Relaxed structures from a DFT study of a (110) superlattice of rutile TiO2 and ZrO2; 2 and 2 cation planes in turn, stress-free

They can include metastable forms, forms that only their symmetry keeps from distorting, and reference structures, such as a clean host or a free molecule. Many lattices were held, and may come from another functional. Learned potentials proposed many of the starting structures, and made any amorphous part.

A crystal, started in the rutile structure (TiZrO4), loosely relaxed in PBEsol with the lattice free:
{"group": "P2_1/c", "cell": {"a": 13.284, "b": 6.732, "c": 6.298, "beta": 90.04}, "sites": [["O", "4e", 0.0244, 0.7386, 0.4991], ["O", "4e", 0.12, 0.0392, 0.7241], ["O", "4e", 0.1207, 0.059, 0.2585], ["O", "4e", 0.2128, 0.7368, 0.498], ["O", "4e", 0.265, 0.238, 0.9998], ["O", "4e", 0.3704, 0.5551, 0.7635], ["O", "4e", 0.3715, 0.5551, 0.2351], ["O", "4e", 0.4693, 0.2352, 0.0004], ["Ti", "4e", 0.1194, 0.7272, 0.7135], ["Ti", "4e", 0.1198, 0.2216, 0.5268], ["Zr", "4e", 0.3667, 0.2497, 0.7505], ["Zr", "4e", 0.3724, 0.7325, 0.4992]]}

A crystal, started in the rutile structure (TiZrO4), loosely relaxed in PBEsol with the lattice free:
{"group": "P2_1", "cell": {"a": 3.124, "b": 6.815, "c": 13.261, "beta": 90.0}, "sites": [["O", "2a", 0.0021, 0.5064, 0.4711], ["O", "2a", 0.0021, 0.5072, 0.2651], ["O", "2a", 0.0058, 0.4999, 0.7894], ["O", "2a", 0.0064, 0.5006, 0.9744], ["O", "2a", 0.4738, 0.7041, 0.119], ["O", "2a", 0.4828, 0.8199, 0.88], ["O", "2a", 0.4988, 0.8105, 0.3702], ["O", "2a", 0.4988, 0.2028, 0.3689], ["Ti", "2a", 0.0627, 0.4814, 0.1188], ["Ti", "2a", 0.4806, 0.9686, 0.1191], ["Zr", "2a", 0.0013, 0.5067, 0.6304], ["Zr", "2a", 0.4971, 0.0068, 0.6318]]}

A crystal, started in the rutile structure (TiZrO4), relaxed in PBEsol with the lattice free:
{"group": "P-1", "cell": {"a": 3.125, "b": 6.82, "c": 13.25, "alpha": 89.9, "beta": 90.0, "gamma": 89.25}, "sites": [["O", "2i", 0.0021, 0.2512, 0.0293], ["O", "2i", 0.0022, 0.2488, 0.2354], ["O", "2i", 0.0057, 0.2463, 0.5255], ["O", "2i", 0.0064, 0.2439, 0.7107], ["O", "2i", 0.4719, 0.0508, 0.3805], ["O", "2i", 0.4847, 0.5644, 0.6193], ["O", "2i", 0.4944, 0.9459, 0.1294], ["O", "2i", 0.4973, 0.4464, 0.8686], ["Ti", "2i", 0.0607, 0.276, 0.382], ["Ti", "2i", 0.4843, 0.7874, 0.3803], ["Zr", "2i", 0.0015, 0.2505, 0.8702], ["Zr", "2i", 0.4971, 0.7504, 0.8675]]}

A crystal, started in the rutile structure (TiZrO4), relaxed in r2SCAN+rVV10 with the lattice free:
{"group": "P-1", "cell": {"a": 3.135, "b": 6.808, "c": 13.251, "alpha": 90.11, "beta": 90.0, "gamma": 90.66}, "sites": [["O", "2i", 0.0022, 0.4465, 0.6317], ["O", "2i", 0.0049, 0.9458, 0.3707], ["O", "2i", 0.0127, 0.5627, 0.8808], ["O", "2i", 0.0237, 0.0517, 0.1193], ["O", "2i", 0.4942, 0.2433, 0.7894], ["O", "2i", 0.4947, 0.246, 0.9747], ["O", "2i", 0.4979, 0.2487, 0.2642], ["O", "2i", 0.4981, 0.2516, 0.4706], ["Ti", "2i", 0.0136, 0.7875, 0.1195], ["Ti", "2i", 0.4432, 0.2767, 0.1179], ["Zr", "2i", 0.0027, 0.7506, 0.6327], ["Zr", "2i", 0.4986, 0.2506, 0.6299]]}

A crystal, started in the rutile structure (TiZrO4), relaxed in LDA with the lattice free:
{"group": "P-1", "cell": {"a": 3.106, "b": 6.744, "c": 13.145, "alpha": 90.11, "beta": 90.0, "gamma": 90.73}, "sites": [["O", "2i", 0.0028, 0.4464, 0.6318], ["O", "2i", 0.0055, 0.9462, 0.3708], ["O", "2i", 0.0155, 0.5606, 0.8808], ["O", "2i", 0.0237, 0.0523, 0.1191], ["O", "2i", 0.4952, 0.2433, 0.7894], ["O", "2i", 0.4959, 0.2466, 0.9744], ["O", "2i", 0.4983, 0.2487, 0.264], ["O", "2i", 0.4984, 0.2519, 0.4708], ["Ti", "2i", 0.0088, 0.7854, 0.1195], ["Ti", "2i", 0.4397, 0.2764, 0.1179], ["Zr", "2i", 0.0023, 0.7502, 0.6328], ["Zr", "2i", 0.4986, 0.2503, 0.6299]]}
